Relaxed structures from a DFT study of the etch step HCl(g) → Cl (on 1 Zr) + H (on 1 O) (HCl splitting its H-Cl bond, starting over Zr and O) on fluorinated monoclinic ZrO2(-111), with 18.0 F per nm²

They can include metastable forms, forms that only their symmetry keeps from distorting, and reference structures, such as a clean host or a free molecule. Many lattices were held, and may come from another functional. Learned potentials proposed many of the starting structures, and made any amorphous part.

A slab (1 Cl, 48 F, 1 H, 48 O and 36 Zr atoms), relaxed in r2SCAN+rVV10 with the first 48 atoms held:
134
Lattice="11.9703 0 0 -4.9808 11.1149 0 0 0 25" pbc="T T F"
F 9.416 1.998 6.005
F 3.769 5.708 6.004
F -1.879 9.416 6
F 6.556 1.361 6.582
F 0.907 5.067 6.582
F 7.224 8.771 6.582
F 2.499 2.951 6.812
F 8.819 6.657 6.812
F 3.168 10.36 6.813
F -0.054 2.424 6.918
F 6.268 6.127 6.92
F 0.618 9.832 6.919
F 1.662 0.015 7.116
F 7.983 3.722 7.116
F 2.332 7.427 7.116
F 10.669 0.321 7.457
F 5.018 4.027 7.457
F -0.633 7.733 7.457
Zr 9.733 2.516 7.792
Zr 4.082 6.221 7.793
Zr -1.568 9.925 7.79
O 4.276 0.652 7.855
O -1.375 4.358 7.854
O 4.945 8.062 7.856
Zr 6.382 0.217 8.083
Zr 0.73 3.923 8.081
Zr 7.05 7.628 8.082
Zr 3.832 2.529 8.253
Zr -1.818 6.235 8.253
Zr 4.502 9.94 8.254
F 8.421 0.907 8.529
F 2.77 4.612 8.528
F -2.88 8.319 8.529
Zr 0.496 0.382 8.725
Zr 6.815 4.087 8.724
Zr 1.165 7.793 8.724
F 1.828 2.098 8.913
F 8.149 5.802 8.914
F 2.499 9.507 8.915
O 5.924 2.207 8.965
O 0.273 5.912 8.964
O 6.593 9.617 8.966
O -0.662 2.122 9.224
O 5.658 5.827 9.225
O 0.008 9.533 9.225
O 8.57 3.279 9.473
O 2.92 6.984 9.473
O -2.73 10.69 9.473
O 3.852 2.986 10.193
O -1.793 6.676 10.215
O 4.545 10.397 10.203
O 6.651 0.246 10.521
O 1.007 3.958 10.539
O 7.365 7.662 10.551
O 0.238 0.279 10.805
O 6.539 4.003 10.834
O 0.894 7.708 10.848
Zr 5.531 2.04 11.143
Zr 6.255 9.416 11.127
O -1.429 4.153 11.206
Zr -0.114 5.729 11.176
O 4.928 7.867 11.217
O 4.228 0.467 11.317
Zr -0.296 2.356 11.364
Zr 6.047 6.082 11.351
Zr 0.386 9.783 11.351
Zr 8.606 3.568 11.51
Zr 2.968 7.265 11.519
Zr -2.704 10.966 11.541
O 9.731 1.723 11.637
O 4.09 5.454 11.606
O -1.575 9.165 11.581
Zr 8.417 0.152 11.724
Zr 2.777 3.889 11.749
Zr -2.827 7.556 11.795
O 1.788 1.936 12.032
O 2.467 9.318 12.024
O 8.081 5.594 12.061
O 7.317 1.979 12.358
O 1.683 5.701 12.398
O -3.971 9.392 12.44
O 4.442 2.9 12.678
O 5.106 10.155 12.711
O -1.16 6.568 12.756
F -0.163 0.7 13.263
O -0.153 3.096 13.361
O 6.118 6.508 13.418
O 0.596 10.261 13.384
O 8.981 3.787 13.628
O 3.354 7.517 13.62
O 2.478 0.088 13.736
O 8.166 0.046 13.889
O 2.422 3.751 13.933
F 6.4 3.887 13.945
O -3.252 7.377 13.89
Zr 1.429 1.896 14.117
F 0.852 7.577 14.137
Zr 7.797 5.527 14.2
Zr 2.254 9.279 14.153
F 5.598 1.486 14.466
O -1.365 9.086 14.466
Zr 5.312 10.915 14.528
Zr 7.722 2.082 14.575
Zr 4.43 3.427 14.682
F -0.014 5.265 14.74
Zr 2.098 5.808 14.652
Zr -3.395 9.421 14.671
O 9.806 1.695 14.832
Zr -1.215 7.173 14.828
F 6.451 8.882 14.76
O 4.131 5.384 14.932
Zr -1.358 3.565 15.017
Zr 4.962 7.224 15.121
Zr -0.596 10.91 15.134
F 4.115 9.353 15.31
F 3.221 1.83 15.371
F -4.653 11.046 15.373
F -2.355 5.499 15.455
F 0.42 2.53 15.748
F 7.992 3.729 15.788
F 6.709 6.126 15.802
F 1.084 9.695 15.761
F 2.749 7.366 15.9
F -2.93 8.05 16.138
F 7.488 1.124 16.201
F -2.392 10.524 16.169
F 5.377 3.262 16.332
F 1.909 4.853 16.301
F -0.225 7.164 16.467
F 4.835 0.41 16.855
F 10.406 3.331 16.925
F 5.192 7.719 16.942
Cl 10.155 0.105 17.426
H 10.231 1.407 17.401

A slab (1 Cl, 48 F, 1 H, 48 O and 36 Zr atoms), relaxed in r2SCAN+rVV10 with the first 48 atoms held:
134
Lattice="11.9703 0 0 -4.9808 11.1149 0 0 0 25" pbc="T T F"
F 9.416 1.998 6.005
F 3.769 5.708 6.004
F -1.879 9.416 6
F 6.556 1.361 6.582
F 0.907 5.067 6.582
F 7.224 8.771 6.582
F 2.499 2.951 6.812
F 8.819 6.657 6.812
F 3.168 10.36 6.813
F -0.054 2.424 6.918
F 6.268 6.127 6.92
F 0.618 9.832 6.919
F 1.662 0.015 7.116
F 7.983 3.722 7.116
F 2.332 7.427 7.116
F 10.669 0.321 7.457
F 5.018 4.027 7.457
F -0.633 7.733 7.457
Zr 9.733 2.516 7.792
Zr 4.082 6.221 7.793
Zr -1.568 9.925 7.79
O 4.276 0.652 7.855
O -1.375 4.358 7.854
O 4.945 8.062 7.856
Zr 6.382 0.217 8.083
Zr 0.73 3.923 8.081
Zr 7.05 7.628 8.082
Zr 3.832 2.529 8.253
Zr -1.818 6.235 8.253
Zr 4.502 9.94 8.254
F 8.421 0.907 8.529
F 2.77 4.612 8.528
F -2.88 8.319 8.529
Zr 0.496 0.382 8.725
Zr 6.815 4.087 8.724
Zr 1.165 7.793 8.724
F 1.828 2.098 8.913
F 8.149 5.802 8.914
F 2.499 9.507 8.915
O 5.924 2.207 8.965
O 0.273 5.912 8.964
O 6.593 9.617 8.966
O -0.662 2.122 9.224
O 5.658 5.827 9.225
O 0.008 9.533 9.225
O 8.57 3.279 9.473
O 2.92 6.984 9.473
O -2.73 10.69 9.473
O 3.853 2.984 10.191
O -1.792 6.68 10.209
O 4.541 10.402 10.214
O 6.668 0.243 10.538
O 1 3.953 10.525
O 7.369 7.662 10.568
O 0.236 0.285 10.809
O 6.542 4 10.833
O 0.899 7.72 10.848
Zr 5.537 2.036 11.146
O -1.437 4.152 11.201
Zr -0.119 5.728 11.169
O 4.928 7.854 11.193
Zr 6.243 9.424 11.151
O 4.234 0.469 11.3
Zr 6.05 6.077 11.342
Zr -0.299 2.358 11.357
Zr 0.397 9.791 11.358
Zr 8.605 3.555 11.51
Zr 2.971 7.266 11.511
Zr -2.7 10.976 11.533
O 9.728 1.722 11.646
O 4.094 5.448 11.609
O -1.567 9.172 11.578
Zr 2.772 3.887 11.74
Zr 8.438 0.141 11.766
Zr -2.824 7.57 11.785
O 1.769 1.94 12.032
O 8.1 5.573 12.072
O 2.481 9.317 12.058
O 7.311 1.977 12.377
O 1.677 5.696 12.371
O -3.965 9.428 12.444
O 4.434 2.898 12.676
O -1.176 6.56 12.743
O 5.113 10.098 12.739
F -0.287 0.792 13.278
O -0.139 3.148 13.352
O 6.142 6.524 13.4
O 0.647 10.331 13.384
O 3.346 7.46 13.595
O 2.506 0.122 13.71
O 9.005 3.707 13.656
O 2.416 3.765 13.924
F 6.387 3.924 13.912
O -3.252 7.414 13.869
O 8.262 0.124 13.966
F 0.828 7.636 14.007
Zr 1.416 1.9 14.119
Zr 7.813 5.539 14.188
Zr 2.248 9.257 14.174
O -1.34 9.137 14.409
F 5.6 1.534 14.465
Zr 7.672 2.145 14.604
Zr 2.112 5.853 14.607
Zr -3.36 9.455 14.65
Zr 5.345 10.874 14.62
Zr 4.408 3.453 14.673
F 0.017 5.353 14.711
Zr -1.2 7.238 14.803
F 6.498 8.934 14.812
O 4.135 5.411 14.932
Zr -1.283 3.697 15.001
Zr 4.995 7.224 15.074
Zr -0.58 10.953 15.127
O 9.811 1.775 15.223
F 4.131 9.232 15.167
F 0.453 0.04 15.281
F 3.211 1.853 15.37
F -2.348 5.562 15.382
F 0.423 2.589 15.74
F 7.932 3.841 15.771
F 6.787 6.245 15.781
F 2.558 7.5 15.81
F 1.076 9.738 15.76
F -2.856 8.075 16.109
H 9.821 1.521 16.198
F -2.348 10.53 16.163
F 7.457 1.236 16.252
F 5.386 3.295 16.306
F 1.935 4.917 16.272
F -0.193 7.235 16.424
F 4.852 0.475 16.838
F -1.42 3.738 16.896
F 5.01 7.507 16.938
Cl 5.236 10.845 17.094

A slab (1 Cl, 48 F, 1 H, 48 O and 36 Zr atoms), relaxed in r2SCAN+rVV10 with the first 48 atoms held:
134
Lattice="11.9703 0 0 -4.9808 11.1149 0 0 0 25" pbc="T T F"
F 9.416 1.998 6.005
F 3.769 5.708 6.004
F -1.879 9.416 6
F 6.556 1.361 6.582
F 0.907 5.067 6.582
F 7.224 8.771 6.582
F 2.499 2.951 6.812
F 8.819 6.657 6.812
F 3.168 10.36 6.813
F -0.054 2.424 6.918
F 6.268 6.127 6.92
F 0.618 9.832 6.919
F 1.662 0.015 7.116
F 7.983 3.722 7.116
F 2.332 7.427 7.116
F 10.669 0.321 7.457
F 5.018 4.027 7.457
F -0.633 7.733 7.457
Zr 9.733 2.516 7.792
Zr 4.082 6.221 7.793
Zr -1.568 9.925 7.79
O 4.276 0.652 7.855
O -1.375 4.358 7.854
O 4.945 8.062 7.856
Zr 6.382 0.217 8.083
Zr 0.73 3.923 8.081
Zr 7.05 7.628 8.082
Zr 3.832 2.529 8.253
Zr -1.818 6.235 8.253
Zr 4.502 9.94 8.254
F 8.421 0.907 8.529
F 2.77 4.612 8.528
F -2.88 8.319 8.529
Zr 0.496 0.382 8.725
Zr 6.815 4.087 8.724
Zr 1.165 7.793 8.724
F 1.828 2.098 8.913
F 8.149 5.802 8.914
F 2.499 9.507 8.915
O 5.924 2.207 8.965
O 0.273 5.912 8.964
O 6.593 9.617 8.966
O -0.662 2.122 9.224
O 5.658 5.827 9.225
O 0.008 9.533 9.225
O 8.57 3.279 9.473
O 2.92 6.984 9.473
O -2.73 10.69 9.473
O 3.851 2.962 10.197
O -1.799 6.673 10.197
O 4.522 10.374 10.211
O 6.662 0.243 10.527
O 1.002 3.942 10.507
O 7.323 7.656 10.519
O 0.223 0.289 10.843
O 6.545 3.991 10.841
O 0.894 7.701 10.84
Zr 5.555 2.021 11.129
Zr -0.093 5.722 11.123
Zr 6.223 9.435 11.143
O 4.251 0.462 11.308
Zr -0.286 2.363 11.337
O -1.403 4.165 11.301
Zr 6.037 6.068 11.336
O 4.922 7.872 11.327
Zr 0.39 9.774 11.34
Zr 8.607 3.542 11.542
Zr 2.953 7.236 11.542
Zr -2.692 10.952 11.545
O 9.719 1.737 11.569
O 4.07 5.438 11.555
O -1.575 9.148 11.569
Zr 2.768 3.881 11.747
Zr -2.876 7.586 11.749
Zr 8.428 0.174 11.775
O 1.778 1.91 12.034
O 8.093 5.614 12.035
O 2.458 9.311 12.04
O 7.322 1.956 12.385
O 1.662 5.656 12.357
O -3.973 9.37 12.371
O 4.473 2.938 12.679
O -1.173 6.629 12.68
O 5.145 10.348 12.724
O -0.252 2.64 13.405
O 6.057 6.311 13.409
O 0.429 10.048 13.404
O 2.659 0.086 13.667
O 8.988 3.796 13.653
O 3.31 7.439 13.655
O 2.4 3.703 13.903
O -3.245 7.388 13.895
O 3.069 11.096 13.937
F 0.175 0.119 13.956
F 6.496 3.803 13.973
F 0.841 7.51 13.965
Zr 1.509 1.828 14.142
Zr 2.177 9.217 14.138
Zr 7.828 5.521 14.151
F 6.256 8.664 14.342
F 5.533 1.3 14.359
F -0.095 4.987 14.37
Zr 4.481 3.368 14.633
Zr -1.157 7.06 14.628
Zr 5.186 10.776 14.685
Zr 7.594 1.984 14.765
Zr 1.952 5.69 14.8
Zr -3.674 9.38 14.783
O 9.697 1.547 14.996
O 4.053 5.249 15.037
O -1.563 8.949 14.973
Zr -1.415 3.389 15.105
Zr 4.915 7.086 15.088
Zr -0.732 10.803 15.121
F 4.005 9.2 15.328
F 3.282 1.88 15.44
F -2.353 5.572 15.438
F 0.331 2.162 15.759
F 6.663 5.899 15.767
F 1.028 9.596 15.762
F 8.388 3.465 15.96
F 2.758 7.169 15.988
F 6.663 10.29 16.021
F -2.829 10.832 15.997
F 5.796 2.99 16.084
F 0.196 6.655 16.07
F 7.332 0.893 16.288
F 1.784 4.529 16.295
F 8.193 8.197 16.278
F 4.594 0.214 16.901
F -1.097 3.879 16.901
F 5.283 7.69 16.865
Cl 4.425 10.781 17.786
H 5.173 9.741 17.915

A slab (1 Cl, 48 F, 1 H, 48 O and 36 Zr atoms), relaxed in r2SCAN+rVV10 with the first 48 atoms held:
134
Lattice="11.9703 0 0 -4.9808 11.1149 0 0 0 25" pbc="T T F"
F 9.416 1.998 6.005
F 3.769 5.708 6.004
F -1.879 9.416 6
F 6.556 1.361 6.582
F 0.907 5.067 6.582
F 7.224 8.771 6.582
F 2.499 2.951 6.812
F 8.819 6.657 6.812
F 3.168 10.36 6.813
F -0.054 2.424 6.918
F 6.268 6.127 6.92
F 0.618 9.832 6.919
F 1.662 0.015 7.116
F 7.983 3.722 7.116
F 2.332 7.427 7.116
F 10.669 0.321 7.457
F 5.018 4.027 7.457
F -0.633 7.733 7.457
Zr 9.733 2.516 7.792
Zr 4.082 6.221 7.793
Zr -1.568 9.925 7.79
O 4.276 0.652 7.855
O -1.375 4.358 7.854
O 4.945 8.062 7.856
Zr 6.382 0.217 8.083
Zr 0.73 3.923 8.081
Zr 7.05 7.628 8.082
Zr 3.832 2.529 8.253
Zr -1.818 6.235 8.253
Zr 4.502 9.94 8.254
F 8.421 0.907 8.529
F 2.77 4.612 8.528
F -2.88 8.319 8.529
Zr 0.496 0.382 8.725
Zr 6.815 4.087 8.724
Zr 1.165 7.793 8.724
F 1.828 2.098 8.913
F 8.149 5.802 8.914
F 2.499 9.507 8.915
O 5.924 2.207 8.965
O 0.273 5.912 8.964
O 6.593 9.617 8.966
O -0.662 2.122 9.224
O 5.658 5.827 9.225
O 0.008 9.533 9.225
O 8.57 3.279 9.473
O 2.92 6.984 9.473
O -2.73 10.69 9.473
O 3.85 2.962 10.2
O -1.799 6.672 10.2
O 4.521 10.373 10.206
O 6.659 0.241 10.522
O 1.005 3.945 10.512
O 7.324 7.655 10.516
O 0.224 0.287 10.842
O 6.543 3.99 10.84
O 0.893 7.698 10.84
Zr 5.556 2.02 11.128
Zr -0.094 5.724 11.126
Zr 6.227 9.432 11.133
O 4.253 0.46 11.312
Zr -0.287 2.362 11.335
O -1.4 4.165 11.3
Zr 6.035 6.067 11.339
O 4.922 7.871 11.32
Zr 0.387 9.769 11.342
Zr 8.605 3.542 11.543
Zr 2.954 7.242 11.546
Zr -2.693 10.95 11.546
O 9.719 1.736 11.565
O 4.067 5.439 11.561
O -1.581 9.146 11.566
Zr 8.419 0.176 11.763
Zr 2.765 3.881 11.75
Zr -2.882 7.585 11.753
O 1.775 1.909 12.036
O 8.09 5.616 12.031
O 2.448 9.312 12.042
O 7.321 1.957 12.379
O 1.665 5.661 12.369
O -3.98 9.367 12.378
O 4.475 2.939 12.684
O -1.175 6.635 12.686
O 5.146 10.346 12.701
O -0.253 2.629 13.405
O 6.054 6.299 13.413
O 0.413 10.016 13.413
O 9.005 3.82 13.644
O 2.673 0.093 13.656
O 3.334 7.482 13.663
O 2.399 3.695 13.907
O -3.254 7.387 13.905
O 3.06 11.087 13.913
F 0.178 0.106 13.967
F 6.504 3.788 13.98
F 0.845 7.496 13.98
Zr 1.513 1.815 14.149
Zr 7.824 5.518 14.152
Zr 2.178 9.215 14.158
F 5.534 1.271 14.346
F 6.216 8.661 14.341
F -0.101 4.981 14.366
Zr 4.489 3.364 14.63
Zr -1.164 7.065 14.633
Zr 5.168 10.775 14.645
Zr 7.573 1.949 14.808
Zr 1.941 5.676 14.807
Zr -3.716 9.37 14.808
O 9.686 1.549 14.953
O 4.041 5.24 15.04
O -1.606 8.945 15.014
Zr -1.424 3.384 15.073
Zr 4.904 7.082 15.111
Zr -0.749 10.787 15.107
F 3.29 1.882 15.44
F -2.349 5.569 15.448
F 3.976 9.278 15.438
F 0.33 2.173 15.756
F 6.658 5.875 15.769
F 1.001 9.574 15.767
F 8.385 3.449 15.954
F 2.732 7.173 15.975
F 6.562 10.291 16.037
F -2.896 10.864 15.97
F 5.828 2.921 16.071
F 0.174 6.639 16.079
F 7.397 0.786 16.288
F 1.756 4.519 16.3
F 8.113 8.188 16.289
F 4.567 0.208 16.886
F -1.137 3.822 16.914
F 5.226 7.594 16.899
H 10.5 2.195 18.085
Cl 10.081 0.991 18.263

A slab (1 Cl, 48 F, 1 H, 48 O and 36 Zr atoms), relaxed in r2SCAN+rVV10 with the first 48 atoms held:
134
Lattice="11.9703 0 0 -4.9808 11.1149 0 0 0 25" pbc="T T F"
F 9.416 1.998 6.005
F 3.769 5.708 6.004
F -1.879 9.416 6
F 6.556 1.361 6.582
F 0.907 5.067 6.582
F 7.224 8.771 6.582
F 2.499 2.951 6.812
F 8.819 6.657 6.812
F 3.168 10.36 6.813
F -0.054 2.424 6.918
F 6.268 6.127 6.92
F 0.618 9.832 6.919
F 1.662 0.015 7.116
F 7.983 3.722 7.116
F 2.332 7.427 7.116
F 10.669 0.321 7.457
F 5.018 4.027 7.457
F -0.633 7.733 7.457
Zr 9.733 2.516 7.792
Zr 4.082 6.221 7.793
Zr -1.568 9.925 7.79
O 4.276 0.652 7.855
O -1.375 4.358 7.854
O 4.945 8.062 7.856
Zr 6.382 0.217 8.083
Zr 0.73 3.923 8.081
Zr 7.05 7.628 8.082
Zr 3.832 2.529 8.253
Zr -1.818 6.235 8.253
Zr 4.502 9.94 8.254
F 8.421 0.907 8.529
F 2.77 4.612 8.528
F -2.88 8.319 8.529
Zr 0.496 0.382 8.725
Zr 6.815 4.087 8.724
Zr 1.165 7.793 8.724
F 1.828 2.098 8.913
F 8.149 5.802 8.914
F 2.499 9.507 8.915
O 5.924 2.207 8.965
O 0.273 5.912 8.964
O 6.593 9.617 8.966
O -0.662 2.122 9.224
O 5.658 5.827 9.225
O 0.008 9.533 9.225
O 8.57 3.279 9.473
O 2.92 6.984 9.473
O -2.73 10.69 9.473
O 3.851 2.962 10.198
O -1.797 6.673 10.197
O 4.523 10.374 10.213
O 6.664 0.246 10.531
O 1.002 3.944 10.51
O 7.323 7.657 10.519
O 0.222 0.288 10.844
O 6.546 3.989 10.841
O 0.894 7.7 10.841
Zr 5.551 2.022 11.13
Zr -0.091 5.724 11.124
Zr 6.224 9.435 11.146
O 4.251 0.462 11.306
Zr -0.286 2.362 11.339
O -1.404 4.167 11.303
Zr 6.036 6.069 11.335
O 4.922 7.871 11.32
Zr 0.391 9.776 11.342
Zr 8.61 3.543 11.536
Zr 2.954 7.239 11.544
Zr -2.693 10.952 11.546
O 9.719 1.736 11.569
O 4.069 5.439 11.555
O -1.574 9.149 11.569
Zr -2.874 7.588 11.746
Zr 8.433 0.166 11.777
Zr 2.769 3.881 11.75
O 1.777 1.908 12.032
O 8.097 5.612 12.029
O 2.455 9.312 12.039
O 7.324 1.954 12.393
O 1.664 5.659 12.365
O -3.973 9.37 12.373
O 4.475 2.938 12.68
O -1.173 6.629 12.679
O 5.142 10.336 12.733
O -0.248 2.65 13.403
O 6.056 6.309 13.405
O 0.432 10.055 13.406
O 2.661 0.088 13.664
O 8.965 3.782 13.658
O 3.315 7.46 13.654
O 2.395 3.7 13.901
O -3.244 7.388 13.89
O 3.067 11.093 13.939
F 0.173 0.121 13.951
F 6.491 3.802 13.979
F 0.836 7.513 13.969
Zr 1.507 1.827 14.141
Zr 7.821 5.528 14.142
Zr 2.18 9.217 14.144
F 5.539 1.313 14.369
F -0.105 4.988 14.365
F 6.249 8.659 14.354
Zr 4.475 3.372 14.642
Zr -1.163 7.059 14.629
Zr 7.615 1.997 14.703
Zr 5.195 10.769 14.701
Zr 1.944 5.69 14.795
Zr -3.67 9.378 14.785
O 9.7 1.549 14.935
O 4.039 5.256 15.026
O -1.557 8.951 14.964
Zr -1.414 3.39 15.107
Zr 4.908 7.089 15.102
Zr -0.73 10.807 15.118
F 3.277 1.878 15.44
F -2.359 5.559 15.43
F 3.995 9.221 15.378
F 0.319 2.148 15.757
F 6.666 5.893 15.761
F 1.031 9.603 15.767
F 8.404 3.423 15.97
F 2.732 7.178 15.976
F 6.693 10.276 16.017
F -2.819 10.828 15.995
F 5.761 3.027 16.106
F 0.181 6.65 16.073
F 7.309 0.922 16.272
F 1.769 4.522 16.285
F 8.211 8.18 16.27
F 4.594 0.212 16.902
F -1.091 3.878 16.901
F 5.244 7.613 16.889
H 8.444 0.472 17.595
Cl 4.658 11.108 17.729
